Relaxed structures: Pnma SrV2O6(001) on Fm-3m SrF2(110)

2 cells of SrV2O6(001) on 3 of SrF2(110), with [010] along [1-1-2]; the film is strained by +3.5% and −3.0% in the plane and +0.6% along its normal. The learned potential PET-MAD placed the film on the substrate, for up to three pairs of terminations. DFT then relaxed up to 6 Å on each side of the interface, with the rest of the substrate held and the rest of the film rigid, and the same atoms of each slab alone.

The interface (54 F, 72 O, 39 Sr and 24 V atoms), relaxed in r2SCAN+rVV10:
189
Lattice="4.0827 5.7739 0 -8.1655 5.7739 0 0 0 50.4" pbc="T T F"
F -6.123 4.419 7.139
F -2.04 4.419 7.139
F 2.042 4.419 7.139
F -6.123 7.128 7.147
F -2.04 7.128 7.147
F 2.042 7.128 7.147
Sr 0 0 7.275
Sr -4.083 5.774 7.275
Sr 0 5.774 7.275
Sr -2.042 2.887 9.099
Sr 2.04 2.887 9.099
Sr -2.042 8.661 9.099
F 0.001 1.447 9.187
F -4.082 4.326 9.185
F 0.001 4.326 9.185
F -4.082 7.221 9.187
F 0.001 7.221 9.187
F -4.082 10.1 9.185
Sr -0.001 0 11.223
F -2.041 1.446 11.189
F -2.041 4.326 11.188
F 2.042 4.326 11.188
Sr -4.083 5.774 11.223
Sr -0.001 5.774 11.223
F -6.124 7.22 11.189
F -2.041 7.22 11.189
F -2.041 10.1 11.188
F 0 1.444 13.244
Sr -2.041 2.887 13.244
Sr 2.041 2.887 13.244
F -4.083 4.33 13.244
F 0 4.33 13.244
F -4.083 7.217 13.244
F 0 7.217 13.244
Sr -2.041 8.661 13.244
F -4.083 10.104 13.244
Sr 0 0 15.286
F -2.041 1.444 15.286
F -6.124 4.33 15.286
F -2.041 4.33 15.286
F 2.041 4.33 15.286
Sr -4.083 5.774 15.286
Sr 0 5.774 15.286
F -6.124 7.217 15.286
F -2.041 7.217 15.286
F 0 1.444 17.327
Sr -2.041 2.887 17.327
Sr 2.041 2.887 17.327
F -4.083 4.33 17.327
F 0 4.33 17.327
F -4.083 7.217 17.327
F 0 7.217 17.327
Sr -2.041 8.661 17.327
F -4.083 10.104 17.327
F 2.074 4.335 19.34
Sr -8.132 5.768 19.332
Sr -0.027 5.778 19.302
F 2.06 7.186 19.35
F -2.105 4.319 19.379
Sr -4.099 5.747 19.425
F -6.085 7.206 19.352
F -2.11 7.218 19.425
F -2.008 10.069 19.405
F 0.011 4.225 21.189
F -0.036 7.219 21.281
Sr -6.057 8.677 21.346
F -4.018 10.129 21.332
F 0.089 1.473 21.38
Sr -2.073 2.84 21.404
F -4.184 4.322 21.627
F -4.134 7.148 21.605
Sr -2.09 8.62 21.584
Sr 0.064 5.621 23.126
F 2.119 4.333 23.203
Sr -0.091 0.096 23.318
F -1.9 4.25 23.321
F 1.922 7.097 23.329
F -1.871 7.036 23.462
Sr -3.813 5.689 23.648
F -2.75 9.771 23.882
F -5.968 6.696 24.145
O 0.401 2.822 25.022
O 3.049 5.623 25.648
O 0.102 5.543 25.677
O -2.155 2.489 25.877
O -2.221 4.861 25.945
V -0.615 3.686 25.978
O -4.781 4.832 26.091
V 1.686 6.448 26.136
O -3.157 7.301 26.161
O -0.572 7.992 26.16
Sr -3.081 9.794 26.262
V -1.665 6.583 26.498
Sr -5.851 7.384 26.464
V -3.646 3.661 26.56
O -0.152 3.437 27.512
O 1.667 6.336 27.735
O -7.455 6.247 27.96
O -5.314 9.302 27.952
O -1.449 6.356 28.116
O -3.41 3.593 28.189
O -4.447 6.364 28.447
O -2.287 9.208 28.473
V 0.465 0.733 29.569
V 2.532 3.651 29.565
Sr -1.406 4.272 29.635
Sr 0.517 7.232 29.683
O -0.866 1.707 29.782
O 1.179 4.585 29.807
V -4.64 6.517 30.029
O -6.349 7.737 30.017
V -2.591 9.406 30.043
O -4.308 10.627 30.114
O -4.028 8.262 30.345
O -6.077 5.365 30.363
O -3.418 5.643 30.838
O -1.376 8.53 30.838
O -2.624 2.982 31.482
O -0.583 5.869 31.482
O 0.029 3.251 31.984
O 2.071 6.138 31.984
O 0.294 0.896 32.273
V -1.429 2.104 32.303
O 2.335 3.783 32.273
V 0.612 4.991 32.303
O -5.217 6.903 32.515
O -3.176 9.79 32.515
Sr -4.6 4.335 32.671
Sr -2.558 7.222 32.671
V -6.52 7.892 32.773
V -4.479 10.779 32.773
O -1.655 2.295 33.892
O 0.386 5.182 33.892
O -2.682 5.172 34.214
O -0.641 8.059 34.214
O 1.399 2.285 34.406
O 3.441 5.172 34.406
O -5.744 5.181 34.728
O -3.702 8.068 34.728
V -2.436 5.008 35.847
V -0.395 7.895 35.847
Sr -0.514 1.445 35.948
Sr 1.527 4.332 35.948
O -1.14 4.014 36.108
O 0.902 6.901 36.108
O -3.79 3.784 36.347
V -5.516 4.986 36.317
O -1.748 6.671 36.347
V -3.475 7.873 36.317
O -4.057 6.137 36.635
O -2.015 9.024 36.635
O -6.704 5.869 37.144
O -4.663 8.756 37.144
O 0.663 2.757 37.781
O 2.705 5.644 37.781
O -1.999 2.487 38.248
O 0.043 5.374 38.248
V -0.556 3.631 38.562
O -2.272 4.854 38.555
V 1.485 6.518 38.562
O -0.23 7.741 38.555
O -4.948 4.588 38.841
O -2.907 7.475 38.841
V -3.613 3.638 39.047
V -1.571 6.525 39.047
Sr -5.566 7.204 39.018
Sr -3.525 10.091 39.018
O -0.297 3.451 40.138
O 1.744 6.338 40.138
O -7.496 6.395 40.576
O -5.455 9.282 40.576
O -3.312 3.426 40.664
O -1.271 6.313 40.664
O -4.42 6.378 41.021
O -2.379 9.265 41.021
Sr -1.434 4.265 42.125
Sr 0.608 7.152 42.125
V 0.446 0.775 42.208
V 2.487 3.661 42.208
O -0.922 1.742 42.534
O 1.119 4.629 42.534
V -4.578 6.492 42.628
V -2.536 9.379 42.628
O -6.392 7.775 42.674
O -4.35 10.662 42.674
O -6.107 5.408 42.974
O -4.065 8.295 42.974
O -3.319 5.603 43.24
O -1.278 8.49 43.24

The strained slab of Pnma SrV2O6(001) alone (72 O, 12 Sr and 24 V atoms), relaxed in r2SCAN+rVV10:
108
Lattice="4.0827 5.7739 0 -8.1655 5.7739 0 0 0 32" pbc="T T F"
O 0.756 2.705 7.081
O 2.797 5.592 7.081
O -2.034 2.513 7.348
O 0.008 5.4 7.348
O -2.327 4.885 7.649
O -0.285 7.772 7.649
V -0.5 3.593 7.698
V 1.542 6.48 7.698
O -5.019 4.622 7.788
O -2.978 7.509 7.788
V -3.651 3.656 8.118
V -1.61 6.544 8.118
Sr -5.517 7.138 8.168
Sr -3.476 10.024 8.168
O -0.348 3.485 9.304
O 1.693 6.372 9.304
O -7.416 6.312 9.638
O -5.374 9.199 9.638
O -3.439 3.51 9.751
O -1.398 6.397 9.751
O -4.385 6.327 10.162
O -2.343 9.214 10.162
V 0.459 0.743 11.259
V 2.5 3.63 11.259
Sr -1.505 4.317 11.292
Sr 0.537 7.204 11.292
O -0.875 1.693 11.477
O 1.167 4.58 11.477
V -4.647 6.509 11.739
V -2.606 9.396 11.739
O -6.363 7.731 11.752
O -4.322 10.618 11.752
O -6.084 5.361 12.051
O -4.043 8.248 12.051
O -3.428 5.634 12.525
O -1.387 8.521 12.525
O -2.635 2.973 13.169
O -0.594 5.86 13.169
O 0.019 3.242 13.671
O 2.06 6.129 13.671
O 0.283 0.887 13.96
V -1.44 2.095 13.99
O 2.325 3.774 13.96
V 0.601 4.982 13.99
O -5.228 6.894 14.202
O -3.187 9.781 14.202
Sr -4.61 4.326 14.358
Sr -2.569 7.213 14.358
V -6.531 7.883 14.46
V -4.49 10.77 14.46
O -1.666 2.286 15.579
O 0.376 5.173 15.579
O -2.693 5.163 15.901
O -0.652 8.05 15.901
O 1.389 2.276 16.093
O 3.43 5.163 16.093
O -5.754 5.172 16.415
O -3.713 8.059 16.415
V -2.447 4.999 17.535
V -0.405 7.886 17.535
Sr -0.525 1.436 17.635
Sr 1.517 4.323 17.635
O -1.15 4.005 17.795
O 0.891 6.891 17.795
O -3.8 3.775 18.034
V -5.527 4.977 18.004
O -1.759 6.662 18.034
V -3.486 7.864 18.004
O -4.067 6.128 18.322
O -2.026 9.015 18.322
O -6.715 5.86 18.831
O -4.673 8.747 18.831
O 0.653 2.748 19.468
O 2.694 5.635 19.468
O -2.009 2.478 19.935
O 0.032 5.365 19.935
V -0.567 3.622 20.249
O -2.282 4.845 20.242
V 1.475 6.509 20.249
O -0.241 7.732 20.242
O -4.959 4.579 20.528
O -2.918 7.466 20.528
V -3.623 3.629 20.734
V -1.582 6.516 20.734
Sr -5.576 7.195 20.706
Sr -3.535 10.082 20.706
O -0.308 3.442 21.825
O 1.733 6.329 21.825
O -7.507 6.386 22.264
O -5.466 9.273 22.264
O -3.323 3.417 22.352
O -1.282 6.304 22.352
O -4.431 6.369 22.709
O -2.389 9.256 22.709
Sr -1.444 4.256 23.812
Sr 0.597 7.143 23.812
V 0.435 0.765 23.895
V 2.477 3.652 23.895
O -0.933 1.733 24.221
O 1.109 4.62 24.221
V -4.588 6.483 24.315
V -2.547 9.37 24.315
O -6.402 7.766 24.361
O -4.361 10.653 24.361
O -6.117 5.399 24.661
O -4.076 8.286 24.661
O -3.33 5.594 24.927
O -1.289 8.481 24.927
